Relaxed surfaces of GeV3 (Pm-3n)

Miller indices refer to the conventional cell with roughly a = 4.7 Å. A slab's termination, or an adsorbate's site, needn't be the most stable one. Unless it was free, the lattice is the bulk crystal's, which may come from another functional.

A (100) slab (8 Ge and 24 V atoms), relaxed in RPBE:
32
Lattice="6.786 0 0 0 6.786 0 0 0 24.1569" pbc="T T F"
V 1.697 1.697 7.429
Ge 3.425 3.425 8.368
Ge 6.754 6.754 8.368
V 4.171 0.844 8.611
V 6.008 2.549 8.611
V 0.844 4.171 8.611
V 2.549 6.008 8.611
V 5.09 5.09 9.522
V 1.697 1.697 9.656
V 5.937 0.849 10.86
V 4.242 2.544 10.86
V 2.544 4.242 10.86
V 0.849 5.937 10.86
Ge 6.779 3.4 10.951
Ge 3.4 6.779 10.951
V 5.09 5.09 12.038
V 1.697 1.697 12.119
Ge 0.007 0.007 13.206
Ge 3.386 3.386 13.206
V 4.242 0.849 13.297
V 5.937 2.544 13.297
V 0.849 4.242 13.297
V 2.544 5.937 13.297
V 5.09 5.09 14.501
V 1.697 1.697 14.635
V 5.942 0.778 15.546
V 4.237 2.615 15.546
V 2.615 4.237 15.546
V 0.778 5.942 15.546
Ge 3.361 0.032 15.789
Ge 0.032 3.361 15.789
V 5.09 5.09 16.728

A (100) slab with CO added as an adsorbate (1 C, 8 Ge, 1 O and 24 V atoms), relaxed in RPBE with the first 17 atoms held:
34
Lattice="6.786 0 0 0 6.786 0 0 0 24.1569" pbc="T T F"
V 1.697 1.697 6.179
Ge 3.425 3.425 7.118
Ge 6.754 6.754 7.118
V 4.171 0.844 7.361
V 6.008 2.549 7.361
V 0.844 4.171 7.361
V 2.549 6.008 7.361
V 5.09 5.09 8.272
V 1.697 1.697 8.406
V 5.937 0.849 9.61
V 4.242 2.544 9.61
V 2.544 4.242 9.61
V 0.849 5.937 9.61
Ge 6.779 3.4 9.701
Ge 3.4 6.779 9.701
V 5.09 5.09 10.788
V 1.697 1.697 10.869
V 4.257 0.835 12.029
V 5.944 2.546 12.028
Ge 3.401 3.383 11.987
V 0.85 4.243 12.036
Ge 0.008 6.784 11.953
V 2.557 5.929 12.058
V 5.088 5.1 13.224
V 1.65 1.694 13.373
V 5.971 0.763 14.319
V 2.571 4.271 14.319
V 0.738 5.995 14.331
V 4.236 2.642 14.421
Ge 3.383 0.018 14.482
Ge 0.011 3.423 14.452
V 5.023 5.039 15.621
C 4.012 3.356 16.175
O 4.156 4.047 17.216

A (100) slab with CO added as an adsorbate (1 C, 8 Ge, 1 O and 24 V atoms), relaxed in RPBE with the first 17 atoms held:
34
Lattice="6.786 0 0 0 6.786 0 0 0 24.1569" pbc="T T F"
V 1.697 1.697 6.179
Ge 3.425 3.425 7.118
Ge 6.754 6.754 7.118
V 4.171 0.844 7.361
V 6.008 2.549 7.361
V 0.844 4.171 7.361
V 2.549 6.008 7.361
V 5.09 5.09 8.272
V 1.697 1.697 8.406
V 5.937 0.849 9.61
V 4.242 2.544 9.61
V 2.544 4.242 9.61
V 0.849 5.937 9.61
Ge 6.779 3.4 9.701
Ge 3.4 6.779 9.701
V 5.09 5.09 10.788
V 1.697 1.697 10.869
Ge 3.395 3.393 11.93
Ge 0.002 0 12.028
V 4.246 0.841 12.033
V 5.937 2.536 12.035
V 0.843 4.244 12.032
V 2.538 5.935 12.035
V 5.079 5.076 13.23
V 1.739 1.735 13.311
V 4.196 2.611 14.268
V 2.614 4.193 14.268
Ge 3.386 0 14.449
V 5.929 0.793 14.447
Ge 0.004 3.382 14.448
V 0.796 5.926 14.447
V 5.103 5.1 15.575
O 0.467 0.464 16.149
C 6.346 6.343 16.185
